Relaxed structures from a DFT study of the aqueous equilibrium [Zn(H2O)6]²⁺ + C10H12N2O8⁴⁻ ⇌ [Zn(C10H12N2O8)]²⁻ + 6 H2O; ligand, in any protonation state: ethylenediaminetetraacetate

They can include metastable forms and fragments. Learned potentials proposed many of the starting structures.

A dissolved species (10 C, 12 H, 2 N, 8 O and 1 Zn atoms, charge -2, singlet), relaxed in B3LYP-D4 in a continuum of water:
33
pbc="F F F"
Zn -0.899 -0.845 0.427
O -2.988 2.033 -1.701
C -2.224 1.153 -1.246
O -2.365 0.589 -0.116
C -1.06 0.711 -2.143
N -0.052 -0.148 -1.503
C 0.153 -1.408 -2.222
C -0.969 -2.427 -1.951
O -1.623 -2.315 -0.858
O -1.155 -3.329 -2.792
C 1.176 0.578 -1.131
C 0.956 1.438 0.115
N 0.548 0.614 1.268
C -0.259 1.301 2.279
C -1.236 0.353 2.998
O -1.596 -0.709 2.385
O -1.655 0.691 4.124
C 1.659 -0.153 1.853
C 1.702 -1.644 1.494
O 2.729 -2.276 1.826
O 0.694 -2.157 0.915
H -0.593 1.614 -2.569
H -1.522 0.175 -2.986
H 1.083 -1.876 -1.865
H 0.252 -1.262 -3.311
H 1.968 -0.16 -0.942
H 1.523 1.225 -1.956
H 0.167 2.178 -0.074
H 1.883 1.997 0.334
H 0.358 1.819 3.032
H -0.882 2.061 1.784
H 2.628 0.293 1.579
H 1.599 -0.111 2.952

A dissolved species (10 C, 14 H, 2 N, 9 O and 1 Zn atoms, charge -2, singlet), relaxed in B3LYP-D4 in a continuum of water:
36
pbc="F F F"
Zn 0.104 -1.111 -0.448
O 0.726 -1.699 1.456
C 0.279 -1.075 2.472
O 0.655 -1.278 3.646
C -0.829 -0.04 2.259
N -1.048 0.366 0.859
C -2.479 0.58 0.564
C -3.457 -0.58 0.806
O -3.041 -1.776 0.853
O -4.662 -0.246 0.916
C -0.331 1.632 0.553
C 1.178 1.464 0.433
N 1.525 0.544 -0.665
C 2.845 -0.082 -0.546
C 2.886 -1.47 -1.206
O 1.78 -2.09 -1.332
O 4 -1.926 -1.541
C 1.293 1.123 -1.998
C -0.03 0.727 -2.67
O -0.676 -0.261 -2.195
O -0.375 1.38 -3.678
H -0.621 0.833 2.899
H -1.739 -0.511 2.656
H -2.857 1.446 1.136
H -2.57 0.84 -0.502
H -0.546 2.383 1.334
H -0.735 2.03 -0.388
H 1.629 2.46 0.272
H 1.599 1.064 1.365
H 3.07 -0.241 0.519
H 3.647 0.548 -0.963
H 1.355 2.223 -1.967
H 2.083 0.784 -2.686
O -1.181 -2.76 -0.624
H -1.951 -2.424 -0.063
H -1.528 -2.855 -1.524

A dissolved species (10 C, 14 H, 2 N, 9 O and 1 Zn atoms, charge -2, singlet), relaxed in B3LYP-D4 in a continuum of water:
36
pbc="F F F"
Zn -0.591 -0.968 -0.364
O -3.129 2.977 1.076
C -2.588 1.846 0.996
O -3.227 0.759 0.884
C -1.051 1.873 1.022
N -0.321 0.605 1.187
C -0.612 -0.028 2.482
C -0.205 -1.504 2.514
O -0.035 -2.085 1.395
O -0.096 -2.056 3.63
C 1.142 0.849 1.076
C 1.604 1.043 -0.363
N 1.24 -0.105 -1.216
C 2.179 -1.228 -1.182
C 1.489 -2.549 -1.565
O 0.22 -2.602 -1.438
O 2.205 -3.496 -1.95
C 0.901 0.304 -2.585
C -0.568 0.719 -2.738
O -1.399 0.24 -1.901
O -0.873 1.458 -3.698
H -0.748 2.33 0.069
H -0.754 2.581 1.817
H -1.695 0.003 2.665
H -0.12 0.507 3.313
H 1.425 1.733 1.673
H 1.663 -0.014 1.512
H 1.139 1.94 -0.79
H 2.695 1.214 -0.372
H 2.556 -1.355 -0.155
H 3.052 -1.065 -1.836
H 1.042 -0.548 -3.267
H 1.557 1.113 -2.943
O -2.584 -1.572 -0.022
H -2.62 -2.22 0.697
H -2.892 -0.699 0.379

A dissolved species (10 C, 14 H, 2 N, 9 O and 1 Zn atoms, charge -2, singlet), relaxed in B3LYP-D4 in a continuum of water:
36
pbc="F F F"
Zn -0.012 -1.203 -0.035
O -3.307 0.478 3.408
C -2.679 0.03 2.418
O -2.921 -1.086 1.868
C -1.531 0.919 1.916
N -1.056 0.746 0.529
C -2.142 0.94 -0.448
C -2.036 0.086 -1.714
O -2.752 0.409 -2.686
O -1.268 -0.928 -1.692
C 0.04 1.729 0.311
C 0.907 1.43 -0.905
N 1.568 0.118 -0.779
C 1.989 -0.479 -2.05
C 1.956 -2.016 -2.009
O 2.647 -2.637 -2.845
O 1.19 -2.562 -1.15
C 2.635 0.103 0.234
C 2.232 -0.448 1.61
O 1.153 -1.117 1.699
O 3.017 -0.24 2.56
H -1.84 1.967 2.081
H -0.683 0.729 2.591
H -2.235 2 -0.739
H -3.099 0.65 0.008
H 0.665 1.742 1.214
H -0.384 2.744 0.205
H 0.304 1.426 -1.822
H 1.652 2.239 -1.008
H 2.992 -0.141 -2.36
H 1.283 -0.178 -2.838
H 3.065 1.109 0.37
H 3.456 -0.545 -0.111
O -1.215 -2.693 0.813
H -1.927 -2.107 1.226
H -1.663 -3.211 0.127

A dissolved species (10 C, 16 H, 2 N, 10 O and 1 Zn atoms, charge -2, singlet), relaxed in B3LYP-D4 in a continuum of water:
39
pbc="F F F"
Zn -0.967 0.447 0.235
O -0.017 1.929 1.369
C 0.797 2.692 0.751
O 1.337 3.701 1.249
C 1.099 2.368 -0.717
N 0.785 0.973 -1.061
C 0.753 0.748 -2.521
C -0.227 1.529 -3.409
O -1.171 2.213 -2.915
O -0.012 1.414 -4.641
C 1.817 0.07 -0.48
C 1.277 -1.325 -0.217
N 0.249 -1.332 0.86
C -0.65 -2.482 0.683
C -1.628 -2.293 -0.482
O -2.198 -3.307 -0.935
O -1.826 -1.104 -0.9
C 0.95 -1.369 2.16
C 0.154 -1.36 3.472
O -1.07 -1.039 3.505
O 0.826 -1.667 4.487
H 0.473 3.039 -1.322
H 2.153 2.611 -0.934
H 1.759 0.931 -2.938
H 0.532 -0.315 -2.7
H 2.179 0.51 0.457
H 2.686 0.008 -1.156
H 2.109 -1.998 0.052
H 0.827 -1.73 -1.133
H -0.085 -3.419 0.535
H -1.261 -2.606 1.588
H 1.617 -0.496 2.215
H 1.601 -2.261 2.196
O -2.288 1.873 -0.64
O -2.449 0.216 1.759
H -1.868 2.036 -1.544
H -1.945 -0.325 2.449
H -3.154 1.477 -0.821
H -3.165 -0.356 1.444

A dissolved species (10 C, 14 H, 2 N, 9 O and 1 Zn atoms, charge -2, singlet), relaxed in B3LYP-D4 in a continuum of water:
36
pbc="F F F"
Zn -0.59 0.108 1.043
O -1.806 -3.098 0.532
C -1.751 -3.061 -0.734
O -2.315 -3.888 -1.49
C -0.989 -1.935 -1.45
N 0.06 -1.214 -0.701
C 1.096 -2.128 -0.186
C 1.641 -1.779 1.202
O 1.003 -0.932 1.906
O 2.667 -2.382 1.582
C 0.651 -0.201 -1.616
C 1.471 0.862 -0.897
N 0.639 1.628 0.048
C -0.295 2.549 -0.62
C -1.728 2.026 -0.795
O -2.085 1.01 -0.115
O -2.476 2.659 -1.569
C 1.381 2.272 1.135
C 0.531 2.414 2.409
O -0.45 1.613 2.549
O 0.873 3.276 3.247
H -0.566 -2.368 -2.373
H -1.748 -1.201 -1.762
H 0.683 -3.14 -0.085
H 1.945 -2.203 -0.887
H 1.29 -0.701 -2.365
H -0.17 0.274 -2.17
H 2.295 0.401 -0.337
H 1.923 1.527 -1.654
H 0.091 2.855 -1.606
H -0.39 3.469 -0.022
H 2.238 1.638 1.407
H 1.778 3.259 0.846
O -2.009 -1.046 2.065
H -1.983 -1.878 1.492
H -2.905 -0.687 1.972

A dissolved species with 12 outer waters (10 C, 36 H, 2 N, 20 O and 1 Zn atoms, charge -2, singlet), relaxed in B3LYP-D4 in a continuum of water:
69
pbc="F F F"
Zn 0.382 -0.484 -0.13
O -1.652 2.794 -1.598
C -0.975 1.754 -1.399
O -1.025 1.077 -0.328
C -0.081 1.267 -2.538
N 0.892 0.225 -2.171
C 0.764 -0.988 -2.984
C -0.361 -1.912 -2.499
O -0.727 -1.816 -1.277
O -0.835 -2.744 -3.298
C 2.269 0.744 -2.043
C 2.421 1.591 -0.781
N 2.091 0.822 0.436
C 1.539 1.619 1.533
C 0.519 0.852 2.38
O 0.075 -0.258 1.939
O 0.149 1.386 3.452
C 3.174 -0.074 0.866
C 3.005 -1.541 0.464
O 4.007 -2.29 0.6
O 1.879 -1.941 0.052
H 0.421 2.138 -2.986
H -0.771 0.879 -3.304
H 1.689 -1.577 -2.899
H 0.614 -0.765 -4.053
H 2.955 -0.114 -2.01
H 2.547 1.354 -2.92
H 1.75 2.458 -0.83
H 3.452 1.982 -0.734
H 2.319 2.021 2.201
H 0.996 2.481 1.117
H 4.149 0.278 0.494
H 3.242 -0.075 1.965
O -3.942 2.115 2.179
H -3.42 2.82 1.734
H -3.899 1.365 1.538
O -2.075 -3.89 -0.167
H -2.567 -4.349 -0.863
H -1.592 -3.161 -0.634
O 3.688 -4.923 -0.08
H 3.8 -3.971 0.17
H 4.535 -5.336 0.142
O -0.607 4.103 2.998
H -1.178 4.02 2.205
H -0.31 3.19 3.189
O -2.487 1.077 4.288
H -3.009 1.477 3.551
H -1.547 1.209 4.024
O -0.02 -2.932 -5.91
H -0.5 -3.702 -6.249
H -0.303 -2.855 -4.965
O -3.63 -2.302 1.482
H -3.012 -2.075 2.222
H -3.118 -2.918 0.907
O -2.361 3.957 0.786
H -2.763 4.81 0.567
H -2.127 3.541 -0.084
O -3.591 0.139 0.294
H -2.65 0.356 0.122
H -3.607 -0.775 0.681
O -1.877 -1.517 3.44
H -1.135 -1.15 2.902
H -2.261 -0.701 3.836
O 6.448 -1.452 1.502
H 5.558 -1.714 1.157
H 6.949 -1.193 0.714
O -4.422 1.977 -1.669
H -3.525 2.364 -1.705
H -4.316 1.251 -1.021

A dissolved species with 12 outer waters (10 C, 38 H, 2 N, 21 O and 1 Zn atoms, charge -2, singlet), relaxed in B3LYP-D4 in a continuum of water:
72
pbc="F F F"
Zn -0.379 -0.508 -0.095
O 0.677 -1.208 1.58
C 0.615 -0.53 2.653
O 1.335 -0.748 3.656
C -0.427 0.579 2.738
N -0.91 1.063 1.431
C -2.315 1.51 1.497
C -3.382 0.497 1.926
O -3.15 -0.738 1.947
O -4.499 1.011 2.227
C -0.094 2.218 0.963
C 1.294 1.828 0.477
N 1.214 0.899 -0.667
C 2.404 0.063 -0.854
C 2.055 -1.271 -1.517
O 0.86 -1.686 -1.396
O 2.965 -1.897 -2.111
C 0.788 1.554 -1.916
C -0.67 1.322 -2.315
O -1.367 0.492 -1.658
O -1.098 1.96 -3.309
H -0.025 1.405 3.347
H -1.262 0.14 3.301
H -2.403 2.38 2.172
H -2.61 1.857 0.495
H 0.004 2.958 1.775
H -0.646 2.709 0.15
H 1.839 2.748 0.202
H 1.869 1.343 1.276
H 2.832 -0.182 0.129
H 3.188 0.57 -1.439
H 0.961 2.641 -1.871
H 1.391 1.181 -2.758
O -1.833 -1.974 0.057
H -2.418 -1.584 0.764
H -2.354 -1.988 -0.781
O -0.536 -3.371 -2.984
H -0.752 -4.168 -2.475
H 0.009 -2.817 -2.368
O -6.546 -0.646 2.921
H -5.794 -0.052 2.666
H -7.279 -0.044 3.116
O 4.067 -0.18 3.006
H 4.368 -0.878 2.378
H 3.149 -0.431 3.229
O 2.175 -3.872 -3.903
H 2.492 -3.203 -3.253
H 1.206 -3.848 -3.778
O -3.696 1.502 -4.074
H -2.765 1.673 -3.789
H -3.965 2.312 -4.53
O -5.007 3.69 2.206
H -4.811 2.719 2.204
H -5.973 3.745 2.242
O 5.518 -1.412 -1.301
H 6.093 -2.059 -1.735
H 4.618 -1.566 -1.686
O -2.801 -1.743 -2.525
H -2.062 -2.32 -2.823
H -2.392 -0.857 -2.433
O 1.694 1.083 5.674
H 1.533 0.441 4.941
H 2.658 1.174 5.708
O 2.31 -3.342 1.152
H 2.088 -3.611 0.248
H 1.716 -2.571 1.334
O 4.842 -2.223 1.295
H 5.108 -1.936 0.392
H 3.962 -2.654 1.182
O 0.467 3.759 -4.668
H -0.046 3.986 -5.457
H -0.095 3.107 -4.182
